Relaxed structures from a DFT study of the gas-phase ligand exchange ZrCl4 + AlI3 → ZrCl3I + AlClI2

They can include metastable forms and fragments. Learned potentials proposed many of the starting structures.

A free molecule (3 Cl, 1 I and 1 Zr atoms, singlet), relaxed in ωB97X-D3(BJ):
5
pbc="F F F"
Zr -0.025 0.004 0.064
Cl 1.656 -0.519 1.559
Cl -1.787 -1.464 0.334
Cl -0.755 2.162 0.446
I 0.91 -0.183 -2.404

The products' complex (1 Al, 4 Cl, 3 I and 1 Zr atoms, singlet), relaxed in ωB97X-D3(BJ):
9
pbc="F F F"
Zr -0.558 0.792 0.83
Cl 1.204 1.067 -1.203
Cl -1.819 2.524 -0.041
Cl 0.933 1.9 2.21
Cl 1.056 -1.375 0.922
Al 0.878 -1.09 -1.234
I -2.22 -0.324 2.573
I 2.166 -2.479 -2.735
I -1.64 -1.014 -1.322

An intermediate (1 Al, 4 Cl, 3 I and 1 Zr atoms, singlet), relaxed in ωB97X-D3(BJ):
9
pbc="F F F"
Zr -0.297 -0.066 -1.593
Cl 0.882 1.4 0.233
Cl -1.881 -1.311 -2.75
Cl 1.63 -1.246 -2.004
Cl -0.417 1.893 -2.819
Al 0.305 0.179 1.998
I -0.511 1.603 3.8
I -1.694 -0.901 0.74
I 1.983 -1.548 2.395
